Relaxed structures from a DFT study of these cases:
- Ni in place of one Si atom in the top plane of the Si-terminated TaSi2(10-12) surface
- Ni in place of one Si atom 0.4 Å below the Si-terminated TaSi2(10-12) surface
- Ni in place of one Si atom 1.9 Å below the Si-terminated TaSi2(10-12) surface
- Ni in place of one Si atom 4.2 Å below the Si-terminated TaSi2(10-12) surface

They can include metastable forms, forms that only their symmetry keeps from distorting, and reference structures, such as a clean host or a free molecule. Many lattices were held, and may come from another functional. Learned potentials proposed many of the starting structures, and made any amorphous part.

A slab (1 Ni, 51 Si and 24 Ta atoms), relaxed in rev-vdW-DF2 with the first 24 atoms held:
76
Lattice="9.6002 0 0 0 10.607 0 0 0 23.9" pbc="T T F"
Si 1.147 6.573 5.538
Si 5.947 6.573 5.538
Si 3.547 10.157 5.5
Si 8.347 10.157 5.5
Si 2.4 2.47 5.988
Si 7.2 2.47 5.988
Si 3.654 5.536 6.361
Si 8.454 5.536 6.361
Ta 1.2 9.047 6.38
Ta 6 9.047 6.38
Ta 0 1.433 6.81
Ta 4.8 1.433 6.81
Ta 1.2 4.425 7.24
Ta 6 4.425 7.24
Si 3.654 7.937 7.259
Si 8.454 7.937 7.259
Si 2.4 0.395 7.632
Si 7.2 0.395 7.632
Si 3.547 3.315 8.12
Si 8.347 3.315 8.12
Si 1.147 6.899 8.082
Si 5.947 6.899 8.082
Si 0 9.819 8.569
Si 4.8 9.819 8.569
Si 1.255 2.269 8.924
Si 6.058 2.265 8.927
Ta 3.581 5.788 8.988
Ta 8.394 5.782 8.975
Ta 2.388 8.768 9.414
Ta 7.192 8.763 9.414
Ta 3.599 1.162 9.822
Ta 8.397 1.165 9.825
Si 1.228 4.669 9.837
Si 6.054 4.673 9.824
Si 0 7.74 10.237
Si 4.794 7.748 10.21
Si 1.133 0.056 10.703
Si 5.939 0.055 10.713
Si 3.575 3.638 10.664
Si 8.359 3.656 10.708
Si 2.377 6.566 11.194
Si 7.217 6.566 11.159
Ta 1.191 2.526 11.533
Si 3.647 9.644 11.544
Si 8.446 9.634 11.548
Ta 5.994 2.544 11.555
Ta 4.808 5.583 11.97
Ta 0.015 5.539 12.063
Si 3.652 1.448 12.42
Si 8.419 1.419 12.408
Ta 1.192 8.538 12.433
Ta 5.982 8.515 12.396
Si 2.493 4.485 12.714
Si 7.173 4.492 12.799
Si 1.106 0.397 13.285
Si 5.921 0.357 13.35
Si 3.538 7.443 13.283
Si 8.345 7.444 13.277
Si 9.504 3.149 13.804
Si 4.787 3.27 13.821
Ta 3.54 9.924 14.112
Ta 8.331 9.907 14.128
Si 6.029 6.452 14.273
Ta 2.382 2.229 14.525
Ta 7.163 2.276 14.487
Si 1.169 6.767 14.497
Ni 1.311 4.625 14.593
Ta 3.704 5.324 14.935
Ta 8.368 5.277 14.898
Si 5.977 8.961 15.031
Si 1.139 9.14 15.091
Si 0.09 1.2 15.409
Si 4.824 1.317 15.38
Si 5.981 4.324 15.727
Si 8.559 7.726 15.677
Si 3.888 7.752 15.678

A slab (1 Ni, 51 Si and 24 Ta atoms), relaxed in rev-vdW-DF2 with the first 24 atoms held:
76
Lattice="9.6002 0 0 0 10.607 0 0 0 23.9" pbc="T T F"
Si 1.147 6.573 5.538
Si 5.947 6.573 5.538
Si 3.547 10.157 5.5
Si 8.347 10.157 5.5
Si 2.4 2.47 5.988
Si 7.2 2.47 5.988
Si 3.654 5.536 6.361
Si 8.454 5.536 6.361
Ta 1.2 9.047 6.38
Ta 6 9.047 6.38
Ta 0 1.433 6.81
Ta 4.8 1.433 6.81
Ta 1.2 4.425 7.24
Ta 6 4.425 7.24
Si 3.654 7.937 7.259
Si 8.454 7.937 7.259
Si 2.4 0.395 7.632
Si 7.2 0.395 7.632
Si 3.547 3.315 8.12
Si 8.347 3.315 8.12
Si 1.147 6.899 8.082
Si 5.947 6.899 8.082
Si 0 9.819 8.569
Si 4.8 9.819 8.569
Si 1.249 2.267 8.935
Si 6.051 2.265 8.928
Ta 3.589 5.79 8.979
Ta 8.388 5.79 8.978
Ta 2.39 8.767 9.414
Ta 7.188 8.769 9.407
Ta 3.595 1.161 9.82
Ta 8.402 1.165 9.829
Si 1.248 4.672 9.822
Si 6.04 4.674 9.831
Si 0.003 7.746 10.238
Si 4.791 7.75 10.223
Si 1.142 0.05 10.713
Si 5.928 0.055 10.713
Si 3.548 3.656 10.692
Si 8.349 3.652 10.692
Si 2.376 6.591 11.155
Si 7.18 6.573 11.157
Ta 6.007 2.542 11.548
Si 8.451 9.634 11.537
Ta 1.195 2.545 11.565
Si 3.648 9.639 11.552
Ta 0.005 5.557 11.953
Ta 4.803 5.566 11.983
Si 3.675 1.443 12.408
Si 8.437 1.436 12.422
Ta 5.991 8.527 12.409
Ta 1.175 8.533 12.462
Si 2.375 4.516 12.789
Si 7.197 4.505 12.797
Si 1.159 0.41 13.271
Si 5.924 0.37 13.32
Si 3.501 7.423 13.305
Si 8.333 7.401 13.271
Si 4.81 3.272 13.803
Si 0.003 3.184 13.893
Ta 3.541 9.902 14.133
Ta 8.291 9.883 14.086
Si 1.206 6.36 14.246
Si 5.991 6.424 14.3
Ta 2.448 2.306 14.458
Ta 7.188 2.283 14.492
Ta 3.614 5.243 14.911
Ta 8.426 5.245 14.923
Si 6.018 8.912 15.072
Ni 0.055 1.114 15.232
Si 1.122 9.479 15.202
Si 4.864 1.28 15.355
Si 8.956 7.716 15.587
Si 1.193 4.307 15.722
Si 6.001 4.361 15.704
Si 3.96 7.685 15.687

A slab (1 Ni, 51 Si and 24 Ta atoms), relaxed in rev-vdW-DF2 with the first 24 atoms held:
76
Lattice="9.6002 0 0 0 10.607 0 0 0 23.9" pbc="T T F"
Si 1.147 6.573 5.538
Si 5.947 6.573 5.538
Si 3.547 10.157 5.5
Si 8.347 10.157 5.5
Si 2.4 2.47 5.988
Si 7.2 2.47 5.988
Si 3.654 5.536 6.361
Si 8.454 5.536 6.361
Ta 1.2 9.047 6.38
Ta 6 9.047 6.38
Ta 0 1.433 6.81
Ta 4.8 1.433 6.81
Ta 1.2 4.425 7.24
Ta 6 4.425 7.24
Si 3.654 7.937 7.259
Si 8.454 7.937 7.259
Si 2.4 0.395 7.632
Si 7.2 0.395 7.632
Si 3.547 3.315 8.12
Si 8.347 3.315 8.12
Si 1.147 6.899 8.082
Si 5.947 6.899 8.082
Si 0 9.819 8.569
Si 4.8 9.819 8.569
Si 1.248 2.262 8.937
Si 6.051 2.264 8.928
Ta 3.589 5.787 8.976
Ta 8.386 5.788 8.976
Ta 2.389 8.768 9.411
Ta 7.188 8.77 9.407
Ta 3.594 1.162 9.821
Ta 8.4 1.165 9.831
Si 1.245 4.668 9.828
Si 6.043 4.671 9.828
Si 9.594 7.745 10.22
Si 4.791 7.75 10.218
Si 1.14 0.052 10.727
Si 5.929 0.054 10.715
Si 3.546 3.654 10.695
Si 8.351 3.656 10.696
Si 2.381 6.58 11.149
Si 7.182 6.573 11.156
Ta 6.006 2.54 11.548
Si 8.449 9.633 11.545
Ta 1.204 2.54 11.571
Si 3.647 9.641 11.551
Ta 0.01 5.568 11.971
Ta 4.807 5.566 11.975
Si 3.664 1.438 12.412
Si 8.444 1.433 12.423
Ta 1.178 8.53 12.414
Ta 5.987 8.528 12.406
Si 2.374 4.529 12.791
Si 7.19 4.512 12.791
Si 5.929 0.369 13.327
Si 3.523 7.424 13.28
Si 8.339 7.41 13.273
Si 1.153 0.368 13.391
Si 4.802 3.28 13.798
Si 0.006 3.217 13.851
Ta 3.541 9.893 14.13
Ta 8.312 9.886 14.109
Si 1.188 6.417 14.307
Si 5.983 6.418 14.291
Ta 2.434 2.328 14.456
Ta 7.19 2.289 14.488
Ta 8.405 5.234 14.929
Ta 3.604 5.258 14.913
Si 6.006 8.903 15.054
Si 1.157 9.037 15.073
Ni 9.56 1.208 15.254
Si 4.846 1.294 15.349
Si 1.18 4.307 15.722
Si 5.975 4.348 15.709
Si 3.92 7.691 15.684
Si 8.702 7.694 15.663

A slab (1 Ni, 51 Si and 24 Ta atoms), relaxed in rev-vdW-DF2 with the first 24 atoms held:
76
Lattice="9.6002 0 0 0 10.607 0 0 0 23.9" pbc="T T F"
Si 1.147 6.573 5.538
Si 5.947 6.573 5.538
Si 3.547 10.157 5.5
Si 8.347 10.157 5.5
Si 2.4 2.47 5.988
Si 7.2 2.47 5.988
Si 3.654 5.536 6.361
Si 8.454 5.536 6.361
Ta 1.2 9.047 6.38
Ta 6 9.047 6.38
Ta 0 1.433 6.81
Ta 4.8 1.433 6.81
Ta 1.2 4.425 7.24
Ta 6 4.425 7.24
Si 3.654 7.937 7.259
Si 8.454 7.937 7.259
Si 2.4 0.395 7.632
Si 7.2 0.395 7.632
Si 3.547 3.315 8.12
Si 8.347 3.315 8.12
Si 1.147 6.899 8.082
Si 5.947 6.899 8.082
Si 0 9.819 8.569
Si 4.8 9.819 8.569
Si 1.25 2.256 8.922
Si 6.049 2.266 8.932
Ta 3.594 5.785 8.979
Ta 8.384 5.788 8.973
Ta 2.388 8.767 9.409
Ta 7.186 8.773 9.406
Ta 3.596 1.163 9.822
Ta 8.403 1.166 9.838
Si 1.241 4.663 9.832
Si 6.043 4.67 9.828
Si 4.79 7.75 10.215
Si 9.58 7.749 10.215
Si 1.128 0.039 10.723
Si 5.94 0.058 10.719
Si 3.533 3.659 10.712
Si 8.377 3.65 10.695
Si 2.392 6.554 11.165
Si 7.178 6.573 11.163
Ta 1.229 2.502 11.508
Ta 5.994 2.553 11.542
Si 3.65 9.643 11.545
Si 8.444 9.67 11.561
Ta 4.808 5.564 11.975
Ta 9.599 5.604 11.966
Si 3.665 1.441 12.418
Ta 1.174 8.506 12.4
Ta 5.971 8.52 12.408
Si 8.489 1.519 12.453
Si 2.261 4.485 12.847
Si 7.277 4.469 12.802
Si 5.981 0.368 13.349
Si 3.521 7.407 13.277
Si 8.318 7.42 13.298
Si 1.208 0.335 13.36
Ni 0.007 3.357 13.685
Si 4.796 3.308 13.776
Ta 3.58 9.879 14.121
Ta 8.365 9.894 14.119
Si 1.165 6.43 14.338
Si 5.978 6.441 14.317
Ta 2.425 2.327 14.481
Ta 7.174 2.352 14.482
Ta 3.581 5.249 14.913
Ta 8.369 5.287 14.977
Si 1.209 8.875 15.036
Si 5.998 8.906 15.047
Si 0.032 1.479 15.151
Si 4.832 1.313 15.318
Si 1.06 4.283 15.646
Si 5.949 4.374 15.708
Si 3.892 7.681 15.683
Si 8.61 7.737 15.708

A slab (1 Ni, 51 Si and 24 Ta atoms), relaxed in rev-vdW-DF2 with the first 24 atoms held:
76
Lattice="9.6002 0 0 0 10.607 0 0 0 23.9" pbc="T T F"
Si 1.147 6.573 5.538
Si 5.947 6.573 5.538
Si 3.547 10.157 5.5
Si 8.347 10.157 5.5
Si 2.4 2.47 5.988
Si 7.2 2.47 5.988
Si 3.654 5.536 6.361
Si 8.454 5.536 6.361
Ta 1.2 9.047 6.38
Ta 6 9.047 6.38
Ta 0 1.433 6.81
Ta 4.8 1.433 6.81
Ta 1.2 4.425 7.24
Ta 6 4.425 7.24
Si 3.654 7.937 7.259
Si 8.454 7.937 7.259
Si 2.4 0.395 7.632
Si 7.2 0.395 7.632
Si 3.547 3.315 8.12
Si 8.347 3.315 8.12
Si 1.147 6.899 8.082
Si 5.947 6.899 8.082
Si 0 9.819 8.569
Si 4.8 9.819 8.569
Si 1.258 2.252 8.934
Si 6.043 2.259 8.933
Ta 3.587 5.787 8.97
Ta 8.398 5.796 8.976
Ta 2.381 8.787 9.406
Ta 7.177 8.762 9.364
Ta 3.604 1.164 9.818
Ta 8.39 1.176 9.806
Si 1.233 4.672 9.823
Si 6.055 4.669 9.824
Si 4.783 7.754 10.209
Si 9.532 7.839 10.268
Si 8.354 3.64 10.693
Si 3.55 3.652 10.686
Si 0.994 0.001 10.765
Si 6.063 0.024 10.773
Si 2.372 6.57 11.138
Si 7.175 6.601 11.13
Ta 1.217 2.529 11.539
Ta 6 2.539 11.538
Si 3.649 9.654 11.534
Ni 8.423 9.631 11.633
Ta 4.798 5.559 11.972
Ta 9.597 5.55 11.981
Si 8.439 1.326 12.404
Si 3.656 1.434 12.409
Ta 1.229 8.504 12.42
Ta 5.929 8.496 12.422
Si 2.381 4.512 12.777
Si 7.182 4.512 12.768
Si 8.356 7.559 13.111
Si 5.997 0.338 13.34
Si 1.169 0.352 13.334
Si 3.512 7.393 13.288
Si 9.589 3.261 13.747
Si 4.803 3.283 13.78
Ta 3.554 9.865 14.108
Ta 8.36 9.912 14.244
Si 1.175 6.433 14.296
Si 5.996 6.432 14.301
Ta 2.404 2.316 14.474
Ta 7.197 2.321 14.466
Ta 3.6 5.248 14.914
Ta 8.4 5.235 14.889
Si 1.188 8.89 15.05
Si 5.976 8.895 15.064
Si 0.07 1.305 15.314
Si 4.857 1.27 15.299
Si 8.556 7.663 15.57
Si 1.172 4.337 15.674
Si 5.977 4.348 15.689
Si 3.888 7.681 15.692
